Relaxed crystal structures

RbBiMo2O8 (Pccm), relaxed in r2SCAN+rVV10:
{"group": "Pccm", "cell": {"a": 9.053, "b": 5.092, "c": 8.071}, "sites": [["Rb", "2f", 0.5, 0, 0.25], ["Bi", "2e", 0, 0, 0.25], ["Mo", "4q", 0.2073, 0.5186, 0], ["O", "4q", 0.0637, 0.2606, 0], ["O", "4q", 0.3727, 0.3547, 0], ["O", "8r", 0.2062, 0.7343, 0.1741]]}

RbMo2SbO8 (P2/c), relaxed in r2SCAN+rVV10:
{"group": "P2/c", "cell": {"a": 8.678, "b": 4.978, "c": 8.802, "beta": 90.49}, "sites": [["Rb", "2f", 0.5, 0.0497, 0.25], ["Sb", "2e", 0, 0.0753, 0.25], ["Mo", "4g", 0.2019, 0.5228, -0.0102], ["O", "4g", 0.0504, 0.2695, 0.0384], ["O", "4g", 0.3647, 0.3301, -0.0259], ["O", "4g", 0.2398, 0.7637, 0.1258], ["O", "4g", 0.1922, 0.6964, 0.8038]]}

RbMo2SbO8 (P2/c), relaxed in r2SCAN:
{"group": "P2/c", "cell": {"a": 8.734, "b": 5.052, "c": 9.049, "beta": 91.43}, "sites": [["Rb", "2f", 0.5, 0.0413, 0.25], ["Sb", "2e", 0, 0.0912, 0.25], ["Mo", "4g", 0.2002, 0.5222, -0.0091], ["O", "4g", 0.0506, 0.2761, 0.0441], ["O", "4g", 0.3607, 0.3291, -0.022], ["O", "4g", 0.2404, 0.7594, 0.1226], ["O", "4g", 0.1908, 0.6893, 0.8078]]}

RbInMo2O8 (P-3), relaxed in r2SCAN+rVV10:
{"group": "P-3", "cell": {"a": 5.581, "c": 7.65}, "sites": [["In", "1a", 0, 0, 0], ["Rb", "1b", 0, 0, 0.5], ["Mo", "2d", "1/3", "2/3", 0.2398], ["O", "2d", "1/3", "2/3", 0.4648], ["O", "6g", 0.0725, 0.3332, 0.1686]]}

RbOs2O8Br (P63/mmc), relaxed in r2SCAN+rVV10:
{"group": "P6_3/mmc", "cell": {"a": 5.721, "c": 18.726}, "sites": [["Rb", "2c", "1/3", "2/3", 0.25], ["Br", "2d", "1/3", "2/3", 0.75], ["Os", "4f", "1/3", "2/3", 0.5694], ["O", "4f", "1/3", "2/3", 0.4781], ["O", "12k", 0.1701, 0.3402, 0.5969]]}

RbOs2O8I (P63/mmc), relaxed in r2SCAN+rVV10:
{"group": "P6_3/mmc", "cell": {"a": 5.961, "c": 19.668}, "sites": [["Rb", "2c", "1/3", "2/3", 0.25], ["I", "2d", "1/3", "2/3", 0.75], ["Os", "4f", "1/3", "2/3", 0.5623], ["O", "4f", "1/3", "2/3", 0.4754], ["O", "12k", 0.1769, 0.3538, 0.5888]]}

RbW2SbO8 (P2/c), relaxed in r2SCAN+rVV10:
{"group": "P2/c", "cell": {"a": 8.694, "b": 4.979, "c": 8.845, "beta": 90.9}, "sites": [["Rb", "2f", 0.5, 0.0439, 0.25], ["Sb", "2e", 0, 0.0704, 0.25], ["W", "4g", 0.199, 0.5271, -0.0098], ["O", "4g", 0.0473, 0.2723, 0.0403], ["O", "4g", 0.362, 0.3302, -0.024], ["O", "4g", 0.2381, 0.7669, 0.1288], ["O", "4g", 0.1927, 0.7016, 0.8048]]}

RbMo2SbO8 (Pcca), relaxed in r2SCAN+rVV10:
{"group": "Pcca", "cell": {"a": 17.561, "b": 5.019, "c": 8.697}, "sites": [["Rb", "4d", 0.25, 0, 0.24], ["Sb", "4c", 0, 0.0758, 0.25], ["Mo", "8f", 0.1005, 0.524, -0.0087], ["O", "8f", 0.0257, 0.2703, 0.0364], ["O", "8f", 0.1819, 0.3366, -0.02], ["O", "8f", 0.1156, 0.7636, 0.1306], ["O", "8f", 0.0963, 0.6994, 0.8049]]}

RbMo2SbO8 (C2/c), relaxed in r2SCAN+rVV10:
{"group": "C2/c", "cell": {"a": 20.204, "b": 4.813, "c": 9.159, "beta": 118.58}, "sites": [["Rb", "4d", 0.25, 0.25, 0.5], ["Sb", "4e", 0, 0.066, 0.25], ["Mo", "8f", 0.0971, 0.5279, 0.0868], ["O", "8f", 0.0253, 0.2664, 0.07], ["O", "8f", 0.1779, 0.3374, 0.1471], ["O", "8f", 0.1187, 0.7681, 0.2421], ["O", "8f", 0.0919, 0.7014, 0.9]]}

RbBiMo2O8 (C2/c), relaxed in r2SCAN+rVV10:
{"group": "C2/c", "cell": {"a": 20.535, "b": 5.121, "c": 8.187, "beta": 110.22}, "sites": [["Rb", "4d", 0.25, 0.25, 0.5], ["Bi", "4e", 0, -0.0048, 0.25], ["Mo", "8f", 0.0974, 0.5236, 0.0848], ["O", "8f", 0.0331, 0.2579, 0.0286], ["O", "8f", 0.1795, 0.3903, 0.1531], ["O", "8f", 0.0927, 0.7205, 0.2592], ["O", "8f", 0.096, 0.7455, 0.9166]]}

RbMo2SbO8 (C2/c), relaxed in r2SCAN+rVV10:
{"group": "C2/c", "cell": {"a": 10.537, "b": 10.844, "c": 7.677, "beta": 131.6}, "sites": [["Rb", "4e", 0, 0.2932, 0.25], ["Sb", "4e", 0, 0.6987, 0.25], ["Mo", "8f", 0.1931, 0.0002, 0.7319], ["O", "8f", 0.3752, 0.9222, 0.7966], ["O", "8f", 0.0182, 0.8968, 0.4711], ["O", "8f", 0.2901, 0.1487, 0.8747], ["O", "8f", 0.1939, 0.9298, 0.9368]]}

RbMo2SbO8 (Cc), relaxed in r2SCAN+rVV10:
{"group": "Cc", "cell": {"a": 10.759, "b": 10.679, "c": 7.842, "beta": 131.51}, "sites": [["Rb", "4a", 0, 0.2978, 0.25], ["Sb", "4a", 0.0048, 0.7235, 0.2704], ["Mo", "4a", 0.1909, -0.0051, 0.7062], ["Mo", "4a", 0.8003, 0.0042, 0.7339], ["O", "4a", 0.3648, 0.8986, 0.7818], ["O", "4a", 0.6232, 0.9444, 0.6678], ["O", "4a", 0.012, 0.8714, 0.4427], ["O", "4a", 0.9745, 0.9155, -0.0014], ["O", "4a", 0.278, 0.1419, 0.8135], ["O", "4a", 0.7128, 0.1613, 0.5827], ["O", "4a", 0.1843, 0.9393, 0.9096], ["O", "4a", 0.805, 0.9245, 0.5447]]}

RbW2SbO8 (Cc), relaxed in r2SCAN+rVV10:
{"group": "Cc", "cell": {"a": 10.753, "b": 10.759, "c": 7.64, "beta": 130.83}, "sites": [["Rb", "4a", 0, 0.293, 0.25], ["Sb", "4a", 0.0019, 0.7204, 0.2661], ["W", "4a", 0.1875, -0.0006, 0.694], ["W", "4a", 0.7963, 0.0058, 0.7389], ["O", "4a", 0.3602, 0.8984, 0.7791], ["O", "4a", 0.6218, 0.9329, 0.6667], ["O", "4a", 0.0064, 0.8736, 0.4397], ["O", "4a", 0.9744, 0.9119, -0.005], ["O", "4a", 0.2788, 0.1449, 0.8135], ["O", "4a", 0.7018, 0.1596, 0.5881], ["O", "4a", 0.181, 0.9453, 0.9093], ["O", "4a", 0.8016, 0.9333, 0.5349]]}

RbBiW2O8 (C2/c), relaxed in r2SCAN+rVV10:
{"group": "C2/c", "cell": {"a": 10.744, "b": 10.647, "c": 7.591, "beta": 130.56}, "sites": [["Rb", "4e", 0, 0.2006, 0.25], ["Bi", "4e", 0, 0.7765, 0.25], ["W", "8f", 0.1938, 0.4983, 0.7306], ["O", "8f", 0.0226, 0.3942, 0.975], ["O", "8f", 0.1286, 0.077, 0.6901], ["O", "8f", 0.1887, 0.4327, 0.4395], ["O", "8f", 0.2273, 0.1573, 0.1378]]}
